Relaxed structures from a DFT study of randomly placed interstitial H atoms in Ir (Fm-3m); 12.0 per 100 lattice sites

They can include metastable forms, forms that only their symmetry keeps from distorting, and reference structures, such as a clean host or a free molecule. Many lattices were held, and may come from another functional. Learned potentials proposed many of the starting structures, and made any amorphous part.

A periodic cell (25 H and 208 Ir atoms), relaxed in PBEsol with the lattice free:
233
Lattice="3.8679 -9.6508 9.653 3.86 -7.7303 -11.5899 13.5166 5.7897 0.0076" pbc="T T T"
Ir 5.809 -7.733 -9.671
Ir 7.724 -5.797 -9.72
Ir 11.573 -5.806 -9.661
Ir 9.649 -3.869 -9.671
Ir 13.497 -3.885 -9.664
Ir 15.442 -2.002 -9.667
Ir 17.39 -3.886 -9.616
Ir 5.805 -9.676 -7.785
Ir 11.583 -7.738 -7.773
H 7.81 -5.866 -7.837
Ir 15.453 -3.891 -7.78
Ir 13.493 -2.008 -7.789
Ir 9.654 -9.672 -7.734
Ir 3.883 -7.794 -7.745
Ir 7.731 -7.784 -7.736
H 3.821 -5.916 -7.75
Ir 5.8 -5.788 -7.732
Ir 9.699 -5.8 -7.735
Ir 13.506 -5.815 -7.737
Ir 17.382 -5.822 -7.729
Ir 11.565 -3.888 -7.746
Ir 7.723 -3.83 -7.736
Ir 15.453 0.017 -7.742
H 5.859 -9.608 -5.876
Ir 11.535 -1.955 -5.855
Ir 5.798 -11.641 -5.795
Ir 9.659 -11.598 -5.8
Ir 7.779 -9.676 -5.797
Ir 11.585 -9.705 -5.806
H 11.544 -7.782 -5.797
Ir 5.79 -7.697 -5.783
Ir 9.62 -7.741 -5.795
Ir 13.555 -7.734 -5.8
Ir 17.374 -7.729 -5.789
Ir 15.453 -5.86 -5.791
Ir 7.724 -5.791 -5.801
Ir 11.576 -5.77 -5.797
Ir 5.789 -3.888 -5.783
Ir 9.647 -3.871 -5.804
Ir 13.461 -3.922 -5.794
H 15.324 -3.946 -5.844
Ir 17.383 -3.892 -5.779
Ir 1.959 -3.837 -5.776
Ir 15.504 -1.965 -5.772
Ir 7.762 -1.941 -5.802
H 13.593 -1.87 -5.846
H 15.386 -0.052 -5.793
Ir 13.485 0.048 -5.75
Ir 3.91 -5.781 -5.739
H 11.615 -1.994 -3.976
Ir 9.669 -13.515 -3.871
Ir 7.743 -11.603 -3.871
Ir 11.542 -11.591 -3.869
H 13.486 -11.605 -3.85
Ir 15.479 -11.585 -3.866
Ir 5.795 -9.672 -3.862
Ir 9.657 -9.667 -3.862
Ir 13.52 -9.623 -3.863
Ir 17.372 -9.647 -3.858
Ir 7.738 -7.775 -3.859
Ir 15.449 -7.733 -3.858
Ir 19.316 -7.721 -3.862
H 7.756 -5.853 -3.852
Ir 9.695 -5.792 -3.852
Ir 17.378 -5.82 -3.857
Ir 9.606 -1.977 -3.852
Ir 7.676 -0.002 -3.856
Ir 3.871 -7.724 -3.839
Ir 11.585 -7.728 -3.818
Ir 5.755 -5.786 -3.844
Ir 13.519 -5.802 -3.847
Ir 11.582 -3.922 -3.844
Ir 15.46 -3.883 -3.804
Ir 3.88 -3.849 -3.83
Ir 7.721 -3.825 -3.846
Ir 13.559 -1.953 -3.789
Ir 5.79 -1.918 -3.805
H 9.731 0.02 -3.813
Ir 11.625 -0.014 -3.836
Ir 15.474 0.005 -3.785
Ir 13.576 1.938 -3.812
Ir 5.803 -11.627 -1.95
Ir 19.314 -9.645 -1.981
Ir 13.52 -7.728 -1.974
H 9.758 1.9 -2.014
Ir 7.745 -17.321 -1.946
Ir 9.673 -15.439 -1.943
Ir 7.741 -13.503 -1.949
Ir 11.586 -13.518 -1.938
Ir 15.441 -13.527 -1.926
Ir 9.662 -11.588 -1.942
Ir 13.512 -11.588 -1.897
Ir 17.366 -11.594 -1.938
Ir 7.775 -9.66 -1.938
Ir 11.578 -9.66 -1.938
Ir 15.449 -9.658 -1.944
H 5.787 -9.62 -1.854
Ir 5.788 -7.684 -1.927
Ir 9.667 -7.736 -1.93
Ir 17.375 -7.719 -1.945
Ir 3.873 -5.79 -1.914
Ir 7.724 -5.787 -1.913
Ir 11.581 -5.79 -1.923
Ir 15.454 -5.798 -1.935
Ir 1.964 -3.853 -1.918
Ir 9.656 -3.859 -1.908
Ir 13.526 -3.877 -1.917
Ir 17.34 -3.871 -1.926
Ir 5.787 -3.845 -1.915
Ir 11.588 -1.951 -1.874
Ir 3.878 -1.917 -1.919
Ir 7.713 -1.939 -1.912
Ir 15.467 -1.941 -1.913
Ir 9.631 -0.052 -1.86
Ir 5.793 0.005 -1.918
Ir 13.546 -0.005 -1.937
Ir 11.638 1.929 -1.868
Ir 13.544 3.869 -1.943
Ir 7.784 -15.434 -0.062
Ir 17.326 -9.653 -0.058
Ir 9.667 -13.498 -0.024
Ir 7.743 -11.582 -0.011
Ir 11.584 -11.586 -0.013
Ir 15.434 -11.602 -0.021
H 19.273 -9.753 -0.036
Ir 9.664 -9.653 -0.003
Ir 13.51 -9.701 -0.014
Ir 5.801 -9.644 0.046
Ir 7.739 -7.764 0.001
Ir 3.86 -7.712 0.01
Ir 11.541 -7.722 0
H 13.497 -7.731 -0.018
Ir 15.482 -7.715 -0.021
Ir 19.321 -7.672 -0.018
Ir 5.751 -5.783 0.012
Ir 9.701 -5.785 0.007
Ir 17.376 -5.792 -0.005
Ir 13.513 -5.747 0.003
Ir 3.872 -3.855 0.011
Ir 11.58 -3.864 0.014
Ir 15.453 -3.86 0.005
Ir 7.722 -3.816 0.014
Ir 13.523 -1.984 0.016
Ir 1.995 -1.93 0.005
Ir 5.792 -1.93 0.012
Ir 9.655 -1.942 0.022
H 13.483 -0.084 -0.005
Ir 3.874 0.002 0
Ir 7.71 -0.006 0.019
Ir 11.541 -0.011 0.03
Ir 15.504 0.005 0.018
Ir 5.794 1.928 0.005
Ir 13.538 1.927 0.028
Ir 11.541 3.857 0.013
H 13.523 3.965 -0.012
H 7.718 -5.844 0.1
Ir 9.642 1.925 0.052
Ir 7.751 -13.464 1.913
Ir 5.815 -11.584 1.869
Ir 9.663 -11.575 1.873
Ir 13.505 -11.597 1.911
Ir 11.576 -9.652 1.923
Ir 15.393 -9.657 1.907
Ir 7.739 -9.632 1.924
Ir 5.801 -7.708 1.933
Ir 9.665 -7.723 1.937
Ir 17.378 -7.674 1.9
Ir 3.872 -5.784 1.938
Ir 11.57 -5.78 1.935
Ir 15.445 -5.782 1.882
Ir 1.952 -3.868 1.943
Ir 5.796 -3.853 1.943
Ir 9.657 -3.852 1.946
Ir 13.5 -3.848 1.928
Ir 17.386 -3.837 1.884
Ir 3.876 -1.932 1.932
Ir 7.724 -1.936 1.942
Ir 15.448 -1.919 1.937
Ir 5.8 -0.012 1.926
Ir 9.653 -0.01 1.946
Ir 11.576 1.913 1.948
H 17.334 -9.761 1.991
Ir 13.494 -7.719 1.955
Ir 7.73 -5.782 1.992
Ir 11.579 -1.935 1.952
Ir 13.521 0 1.988
H 9.724 -11.608 3.836
H 5.746 -11.43 3.828
Ir 13.492 -9.659 3.802
Ir 11.566 -7.715 3.848
Ir 15.442 -7.749 3.792
Ir 13.439 -5.773 3.841
Ir 15.406 -3.806 3.812
Ir 7.74 -11.57 3.872
Ir 5.848 -9.57 3.866
Ir 9.653 -9.603 3.864
Ir 3.879 -7.665 3.859
Ir 7.74 -7.711 3.868
Ir 5.804 -5.787 3.867
Ir 9.655 -5.789 3.865
Ir 17.387 -5.829 3.854
Ir 3.878 -3.872 3.86
Ir 7.728 -3.858 3.865
Ir 11.58 -3.847 3.867
Ir 9.658 -1.931 3.861
Ir 13.505 -1.917 3.864
Ir 11.58 -0.006 3.865
Ir 15.456 0.001 3.868
H 15.305 -5.821 4.004
H 17.31 -3.959 3.955
H 15.393 -7.731 5.684
Ir 9.657 -3.856 5.747
H 15.454 -3.794 5.711
Ir 7.743 -9.627 5.813
Ir 5.815 -7.696 5.809
Ir 9.663 -7.715 5.794
Ir 13.449 -7.686 5.755
Ir 3.879 -5.785 5.792
Ir 7.729 -5.791 5.79
Ir 11.573 -5.782 5.788
Ir 13.459 -3.843 5.805
Ir 11.589 -1.92 5.79
Ir 15.447 -1.864 5.809
Ir 5.831 -11.572 5.857
Ir 15.46 -5.774 5.867
Ir 17.441 -3.826 5.866
Ir 5.829 -9.628 7.727
Ir 3.884 -7.694 7.728
Ir 7.735 -7.709 7.727
Ir 11.542 -7.716 7.741
Ir 9.655 -5.832 7.723
Ir 13.496 -5.749 7.747
Ir 15.445 -3.843 7.77

A periodic cell (25 H and 208 Ir atoms), relaxed in PBEsol with the lattice free:
233
Lattice="3.8633 -7.7275 -11.5903 -11.588 3.8633 -7.726 7.7235 11.5868 -3.8616" pbc="T T T"
Ir -1.92 3.812 -21.256
H -1.945 5.772 -21.281
Ir 0.051 5.784 -21.252
Ir -3.824 3.856 -19.371
Ir -5.844 -1.941 -19.327
Ir -3.859 0.034 -19.338
Ir -1.916 1.923 -19.34
Ir 0.023 3.859 -19.325
Ir -1.915 5.794 -19.296
Ir 1.936 5.786 -19.321
Ir 0.006 7.707 -19.331
Ir -5.818 -0.004 -17.454
Ir -5.799 -3.882 -17.396
Ir -3.851 -1.952 -17.395
Ir -7.726 -1.948 -17.406
Ir -1.954 -0.007 -17.399
H -0.078 0.02 -17.449
Ir -3.85 1.877 -17.441
Ir 0.023 1.974 -17.397
Ir 3.862 1.971 -17.391
H -3.949 3.747 -17.417
Ir -1.872 3.87 -17.443
Ir 1.937 3.862 -17.393
Ir 5.75 3.856 -17.395
Ir -3.868 5.798 -17.388
Ir 0.02 5.793 -17.396
Ir 3.859 5.788 -17.395
Ir -1.889 7.683 -17.388
Ir 1.937 7.701 -17.381
Ir 0.026 9.587 -17.387
H -1.991 9.751 -17.287
Ir -3.855 -3.928 -15.461
Ir 0.007 -3.869 -15.456
Ir -5.839 -1.991 -15.472
Ir -1.881 -1.948 -15.451
Ir -7.77 0.004 -15.516
H -5.734 0.004 -15.545
Ir -3.797 -0.007 -15.451
Ir 1.929 1.928 -15.452
Ir 5.791 1.929 -15.454
Ir -5.856 1.977 -15.452
H -3.94 2.005 -15.5
H -1.99 3.801 -15.529
Ir 0.055 3.864 -15.457
Ir 3.86 3.864 -15.503
Ir 1.939 5.788 -15.465
Ir 5.797 5.756 -15.459
Ir 0.011 7.712 -15.478
Ir 3.827 7.712 -15.451
Ir 1.932 -1.946 -15.445
Ir 0.016 -0.012 -15.407
Ir 3.857 -0.009 -15.413
Ir -1.872 1.888 -15.435
Ir -3.902 3.922 -15.407
Ir 7.727 3.865 -15.421
Ir -1.909 5.822 -15.443
Ir -3.876 7.715 -15.436
Ir -1.934 9.649 -15.381
Ir 1.95 9.602 -15.433
H -3.946 -1.989 -15.34
Ir -1.918 -3.876 -13.571
Ir 5.785 -0.013 -13.571
Ir -7.746 1.997 -13.563
Ir 0.017 -5.746 -13.538
Ir 1.939 -3.867 -13.529
Ir -3.84 -1.951 -13.466
Ir 0.014 -1.938 -13.525
Ir 3.853 -1.944 -13.531
H -7.609 -0.081 -13.507
Ir -5.742 -0.001 -13.514
Ir -1.908 -0.007 -13.504
Ir 1.934 -0.004 -13.527
Ir -3.844 1.938 -13.47
Ir 0.02 1.928 -13.512
Ir 3.852 1.886 -13.529
Ir 7.676 1.929 -13.533
H 3.843 3.833 -13.539
Ir -5.805 3.886 -13.509
Ir -1.908 3.872 -13.468
Ir 1.896 3.863 -13.517
Ir 5.825 3.871 -13.531
Ir 9.664 3.898 -13.535
Ir 0.02 5.749 -13.512
Ir -3.865 5.765 -13.503
Ir 3.86 5.828 -13.51
Ir 7.724 5.794 -13.526
Ir -5.859 7.722 -13.512
Ir -1.923 7.723 -13.504
H 0.083 7.685 -13.461
Ir 1.99 7.724 -13.503
Ir 5.793 7.726 -13.475
Ir -3.872 9.701 -13.509
Ir 0.001 9.69 -13.487
Ir 3.864 9.653 -13.495
Ir -1.941 11.589 -13.496
H -3.958 7.744 -13.437
H -7.753 1.866 -11.657
Ir 7.717 3.864 -11.651
Ir 9.661 5.783 -11.653
Ir 1.942 -5.793 -11.599
H -1.93 -3.915 -11.617
Ir 0.052 -3.864 -11.601
Ir 3.851 -3.865 -11.604
Ir 5.772 -1.982 -11.614
Ir -1.92 -1.904 -11.59
Ir 1.936 -1.94 -11.604
H -5.846 -0.01 -11.555
Ir -3.814 -0.007 -11.581
Ir 0.018 -0.01 -11.636
Ir 3.812 -0.006 -11.601
H 5.84 0.038 -11.562
Ir -1.921 1.937 -11.625
Ir 1.933 1.931 -11.591
Ir -9.708 1.96 -11.566
Ir -5.749 1.99 -11.574
Ir 5.772 1.977 -11.598
Ir -7.733 3.911 -11.581
Ir -3.866 3.874 -11.59
Ir 0.021 3.859 -11.588
Ir -5.799 5.79 -11.581
Ir -1.923 5.788 -11.614
Ir 1.94 5.796 -11.571
Ir 5.782 5.803 -11.598
Ir 3.861 7.728 -11.576
Ir 7.72 7.731 -11.643
Ir -5.796 9.653 -11.575
Ir -1.926 9.676 -11.573
Ir 1.943 9.662 -11.568
Ir -3.857 11.584 -11.583
Ir 0.003 11.591 -11.577
Ir -1.934 13.517 -11.586
Ir -7.766 -0.036 -11.522
Ir 3.854 3.868 -11.545
Ir -3.862 7.733 -11.54
Ir 0.015 7.74 -11.531
H 7.676 3.863 -9.765
Ir 1.927 -3.86 -9.674
Ir 0.008 -1.968 -9.663
Ir 3.838 -1.928 -9.679
Ir 1.968 0.004 -9.661
Ir 0.05 1.977 -9.652
Ir -9.667 3.869 -9.655
Ir -1.927 3.859 -9.65
Ir -7.727 5.797 -9.707
Ir -3.906 5.789 -9.659
Ir 0.056 5.787 -9.65
Ir 7.671 5.799 -9.653
Ir -5.788 7.732 -9.669
Ir 1.939 7.728 -9.651
Ir 5.74 7.733 -9.65
Ir -1.922 7.786 -9.658
H 7.665 7.796 -9.677
Ir -3.854 9.67 -9.662
Ir 0.008 9.675 -9.657
Ir -1.926 11.593 -9.659
Ir 1.929 11.592 -9.655
Ir -0.001 13.513 -9.658
Ir -1.968 -0.053 -9.646
Ir -5.778 -0.005 -9.584
H -0.012 0.014 -9.605
Ir 5.72 0.013 -9.629
H -1.923 1.84 -9.594
Ir -7.73 1.948 -9.603
Ir -3.901 1.941 -9.637
Ir 3.844 1.946 -9.649
Ir -5.783 3.864 -9.649
Ir 1.935 3.864 -9.646
Ir 5.727 3.867 -9.644
H -1.92 5.846 -9.64
Ir 3.86 5.799 -9.648
Ir 3.866 9.662 -9.649
H -7.723 5.779 -7.79
Ir -3.855 7.735 -7.782
Ir 0.009 7.736 -7.773
Ir 3.856 7.734 -7.765
Ir 3.863 11.589 -7.776
Ir -1.94 -1.927 -7.715
Ir 1.928 -1.914 -7.742
Ir -3.864 -0.004 -7.7
Ir 0.005 0.006 -7.67
Ir 3.84 0.024 -7.723
Ir -5.79 1.934 -7.713
Ir -1.936 1.942 -7.66
Ir 1.933 1.939 -7.711
Ir 5.76 1.936 -7.713
Ir -7.726 3.815 -7.722
Ir -3.871 3.859 -7.709
Ir 0.016 3.859 -7.707
Ir 3.855 3.861 -7.716
Ir -5.747 5.787 -7.731
Ir -1.929 5.78 -7.686
Ir 1.934 5.784 -7.726
Ir 5.774 5.794 -7.714
Ir 7.716 7.733 -7.671
Ir -1.922 9.677 -7.74
Ir 1.928 9.669 -7.745
Ir 5.799 9.669 -7.726
Ir 0.003 11.594 -7.735
Ir 1.927 -3.808 -5.808
Ir -0.007 -1.869 -5.788
Ir -1.931 0.004 -5.787
Ir 1.923 0.021 -5.793
Ir -3.863 1.929 -5.788
Ir 0.004 1.938 -5.782
Ir 3.849 1.933 -5.787
Ir -5.784 3.847 -5.793
Ir -1.928 3.864 -5.787
Ir 1.929 3.859 -5.788
Ir -3.859 5.743 -5.79
Ir 0.007 5.739 -5.788
Ir 3.852 5.736 -5.789
H 3.945 7.641 -5.779
Ir -1.934 7.726 -5.795
H -0.004 7.694 -5.832
Ir 1.937 7.727 -5.796
Ir 5.838 7.728 -5.786
Ir 3.862 9.663 -5.801
Ir 7.726 9.664 -5.786
Ir 5.839 11.589 -5.797
H 3.838 11.678 -5.805
Ir 0 0.015 -3.857
Ir -5.793 1.929 -3.876
Ir -1.922 1.94 -3.868
Ir 1.925 1.935 -3.856
Ir 0 3.858 -3.857
Ir 3.858 3.858 -3.858
Ir 1.926 5.772 -3.852
Ir 5.807 9.66 -3.9
Ir 3.857 7.717 -3.821
Ir -0.003 1.936 -1.94
Ir 1.919 3.861 -1.945
Ir 3.862 5.775 -1.948
Ir 0.006 0.002 -0.01

A periodic cell (25 H and 208 Ir atoms), relaxed in PBEsol with the lattice free:
233
Lattice="0.0019 11.5851 -7.7229 0 -7.7245 -11.5857 -15.4564 -0.0018 0.0012" pbc="T T T"
Ir -7.771 3.861 -19.302
Ir -0.009 3.859 -19.305
H -5.775 3.824 -19.222
Ir -11.598 1.936 -17.371
Ir -7.772 1.926 -17.372
H -5.775 1.932 -17.375
Ir -3.805 1.921 -17.373
Ir 0.002 1.935 -17.425
Ir -13.522 3.86 -17.369
Ir -9.655 3.853 -17.364
Ir -1.93 3.87 -17.38
Ir -5.793 3.899 -17.333
Ir -7.719 -0.002 -15.486
H -0.045 1.93 -15.514
Ir -3.845 3.86 -15.452
Ir -5.8 5.744 -15.453
Ir -1.914 5.786 -15.458
Ir -13.537 -1.925 -15.443
Ir -9.658 -1.926 -15.416
Ir -1.932 -1.924 -15.448
Ir -11.601 0.017 -15.444
Ir -3.853 -0.007 -15.443
Ir -0.003 -0.038 -15.444
Ir -13.478 1.94 -15.445
Ir -9.668 1.944 -15.447
Ir -5.783 1.928 -15.408
Ir -1.976 1.93 -15.443
Ir -15.444 3.908 -15.444
Ir -11.593 3.866 -15.446
Ir -7.742 3.861 -15.445
Ir -13.522 5.787 -15.445
Ir -9.658 5.785 -15.443
Ir -13.547 -3.851 -13.567
Ir -13.509 -0.011 -13.565
Ir -9.706 0.007 -13.559
H -7.771 0.067 -13.558
Ir -3.859 5.734 -13.571
Ir -7.733 5.777 -13.562
H -7.764 -3.957 -13.545
Ir -5.738 -3.856 -13.503
Ir -1.93 -3.862 -13.52
Ir -9.694 -3.848 -13.516
Ir -11.59 -1.936 -13.533
Ir -7.702 -1.936 -13.515
Ir -3.861 -1.931 -13.519
Ir -0.02 -1.936 -13.535
Ir -5.741 -0.007 -13.512
Ir -1.953 -0.013 -13.525
Ir -15.453 1.945 -13.524
Ir -3.862 1.929 -13.521
Ir -11.588 1.951 -13.528
Ir -7.721 1.984 -13.52
Ir -5.793 3.848 -13.527
Ir -13.506 3.879 -13.517
Ir -9.669 3.857 -13.523
Ir -1.923 3.865 -13.528
Ir -15.441 5.785 -13.522
Ir -11.588 5.793 -13.519
Ir -13.534 7.707 -13.516
Ir -9.655 7.713 -13.523
Ir -5.842 7.739 -13.48
H -3.926 7.67 -13.501
H -7.794 5.773 -11.654
H -3.78 5.845 -11.688
H -1.992 7.663 -11.659
Ir -3.802 -7.711 -11.589
Ir -13.579 -5.849 -11.587
Ir -9.624 -5.797 -11.573
Ir -5.778 -5.753 -11.575
Ir -1.924 -5.789 -11.585
H -13.544 -3.957 -11.58
Ir -3.853 -3.862 -11.578
Ir -0.055 -3.859 -11.593
Ir -11.551 -3.827 -11.583
Ir -9.654 -1.975 -11.57
Ir -13.52 -1.943 -11.595
Ir -5.773 -1.931 -11.57
Ir -1.949 -1.946 -11.593
Ir -0.055 -0.053 -11.641
Ir -11.584 0 -11.587
H -9.572 -0.01 -11.606
Ir -3.863 -0.004 -11.588
H -13.642 0.11 -11.564
Ir -5.782 1.936 -11.582
Ir -1.991 1.94 -11.601
Ir -13.469 1.995 -11.594
Ir -9.663 1.983 -11.583
Ir -7.715 3.813 -11.578
Ir -3.87 3.818 -11.577
Ir -15.444 3.897 -11.593
Ir -11.581 3.869 -11.587
Ir -1.876 5.741 -11.572
Ir -13.519 5.795 -11.583
Ir -9.701 5.793 -11.584
Ir -5.801 5.776 -11.568
Ir -15.413 7.726 -11.577
Ir -11.598 7.679 -11.592
Ir -7.727 7.765 -11.575
H -11.642 -5.79 -11.511
Ir -7.714 -3.856 -11.531
Ir -7.664 0.001 -11.541
H -0.089 1.853 -11.456
Ir -3.894 7.774 -11.528
Ir -3.842 -5.789 -9.652
Ir -0.005 -5.802 -9.651
Ir -5.785 -3.863 -9.687
Ir -1.93 -3.862 -9.66
Ir -11.58 -1.939 -9.685
Ir -7.714 -1.931 -9.654
Ir -3.855 -1.926 -9.661
Ir -5.781 0.002 -9.652
H -0.005 -0.011 -9.711
Ir -11.574 1.939 -9.651
Ir -3.863 1.929 -9.652
Ir -13.517 3.872 -9.692
Ir -9.644 3.852 -9.658
Ir -11.587 5.806 -9.696
Ir -13.54 7.723 -9.65
Ir -11.585 -5.805 -9.599
Ir -7.739 -5.797 -9.646
Ir -13.534 -3.866 -9.605
Ir -9.644 -3.867 -9.645
Ir -0.015 -1.98 -9.643
Ir -13.475 -0.002 -9.611
Ir -9.643 0.01 -9.611
Ir -1.989 -0.007 -9.649
Ir -7.71 1.937 -9.649
Ir -0.006 1.975 -9.596
Ir -5.791 3.848 -9.643
Ir -1.933 3.863 -9.64
Ir -15.452 5.793 -9.648
Ir -7.716 5.791 -9.619
Ir -3.866 5.782 -9.604
Ir -9.653 7.732 -9.644
Ir -5.794 7.73 -9.635
Ir -1.913 7.732 -9.603
Ir -11.604 9.647 -9.598
Ir -7.733 9.64 -9.64
Ir -15.45 9.655 -9.638
Ir -3.844 9.658 -9.633
Ir -3.815 -3.853 -7.772
H -11.625 -1.97 -7.82
Ir -3.862 3.859 -7.765
Ir -9.614 5.799 -7.77
Ir -5.788 9.609 -7.756
Ir -15.451 -3.87 -7.723
Ir -11.586 -3.918 -7.713
Ir -7.768 -3.863 -7.73
H -5.765 -3.868 -7.654
Ir -13.573 -1.941 -7.714
Ir -9.607 -1.93 -7.72
Ir -5.793 -1.879 -7.734
Ir -1.928 -1.923 -7.721
Ir -11.58 0.042 -7.717
Ir -7.716 0.007 -7.729
Ir -3.856 0.003 -7.726
Ir -0.009 0.001 -7.676
Ir -13.527 1.894 -7.712
Ir -9.633 1.935 -7.732
Ir -5.791 1.927 -7.731
Ir -1.938 1.928 -7.719
Ir -11.543 3.821 -7.73
H -13.485 3.861 -7.714
Ir -7.709 3.856 -7.736
Ir -0.043 3.869 -7.714
H -11.62 5.741 -7.699
Ir -13.573 5.844 -7.72
Ir -5.792 5.796 -7.734
Ir -1.923 5.799 -7.723
Ir -7.727 7.723 -7.73
Ir -3.851 7.713 -7.729
Ir 0 7.731 -7.717
Ir -11.598 7.771 -7.718
Ir -9.658 9.646 -7.717
Ir -13.533 9.656 -7.712
Ir -1.927 9.655 -7.72
Ir -11.593 11.536 -7.717
Ir -1.877 -3.85 -5.842
Ir -15.45 -1.926 -5.791
Ir -11.6 -1.939 -5.804
Ir -7.73 -1.929 -5.799
Ir -3.85 -1.876 -5.796
Ir -13.543 0.004 -5.797
Ir -9.632 0.007 -5.849
Ir -5.796 0.007 -5.845
Ir -1.926 0.001 -5.788
Ir -11.595 1.933 -5.839
Ir -7.71 1.944 -5.806
Ir -3.851 1.892 -5.797
Ir -0.013 1.927 -5.786
Ir -9.639 3.822 -5.795
H -3.865 3.822 -5.794
Ir -5.823 3.864 -5.802
Ir -1.89 3.866 -5.784
H -9.726 5.759 -5.826
Ir -7.68 5.799 -5.793
Ir -3.853 5.833 -5.795
Ir -0.01 5.807 -5.782
Ir -13.53 7.736 -5.781
Ir -5.787 7.683 -5.795
Ir -1.93 7.717 -5.799
Ir -9.658 7.773 -5.782
Ir -13.546 3.863 -5.742
Ir -11.639 5.811 -5.742
H -11.546 1.958 -3.954
Ir -9.615 -1.974 -3.867
Ir -13.58 -1.936 -3.864
Ir -11.662 -0.005 -3.858
H -9.804 0.011 -3.884
Ir -7.726 -0.001 -3.857
H -5.735 0.033 -3.943
Ir -0.003 0 -3.856
Ir -13.587 1.929 -3.853
Ir -1.922 1.933 -3.852
Ir -9.604 1.972 -3.859
Ir -5.784 1.973 -3.854
Ir -11.603 3.903 -3.858
Ir -7.707 3.87 -3.904
Ir -0.013 3.864 -3.86
Ir -5.777 5.801 -3.866
H -11.585 -1.987 -3.783
Ir -5.802 -1.953 -3.844
Ir -1.913 -1.884 -3.846
Ir -3.803 0.006 -3.843
Ir -3.85 3.868 -3.819
Ir -13.554 -0.011 -1.921
Ir -9.646 -0.009 -1.877
Ir -5.782 0.008 -1.917
Ir -1.925 0.002 -1.921
Ir -11.599 1.926 -1.926
Ir -7.72 1.893 -1.913
Ir -3.843 1.946 -1.925
Ir -0.013 1.925 -1.935
